Relaxed structures: F-43m AlAs(110) on Pnma YScO3(001)

2 cells of AlAs(110) on 1 of YScO3(001), with [001] along [100]; the film is strained by +0.8% and −1.6% in the plane and +0.0% along its normal. The learned potential PET-MAD placed the film on the substrate, for up to three pairs of terminations. DFT then relaxed up to 6 Å on each side of the interface, with the rest of the substrate held and the rest of the film rigid, and the same atoms of each slab alone.

The strained slab of F-43m AlAs(110) alone (18 Al and 18 As atoms), relaxed in r2SCAN+rVV10:
36
Lattice="5.7148 0 0 0 7.8883 0 0 0 30.24" pbc="T T F"
As 1.224 3.937 6.882
As 1.224 7.881 6.882
Al 0.04 1.965 7.575
Al 0.039 5.909 7.575
Al 2.452 3.936 9.014
Al 2.452 7.881 9.014
As 3.901 1.964 9.124
As 3.901 5.909 9.124
Al 5.339 1.963 11.131
As 1.08 3.935 11.087
Al 5.339 5.907 11.131
As 1.08 7.879 11.087
As 3.911 1.961 13.114
Al 2.471 3.933 13.114
As 3.911 5.905 13.114
Al 2.471 7.877 13.114
Al 5.328 1.961 15.118
As 1.054 3.933 15.118
Al 5.328 5.905 15.118
As 1.054 7.878 15.118
As 3.911 1.961 17.122
Al 2.471 3.933 17.122
As 3.911 5.905 17.122
Al 2.471 7.877 17.122
Al 5.345 1.963 19.102
As 1.083 3.935 19.145
Al 5.345 5.907 19.102
As 1.083 7.879 19.145
As 3.904 1.958 21.102
As 3.904 5.902 21.102
Al 2.456 3.93 21.221
Al 2.456 7.874 21.221
Al 0.049 1.96 22.649
Al 0.049 5.905 22.649
As 1.223 3.93 23.342
As 1.223 7.874 23.342
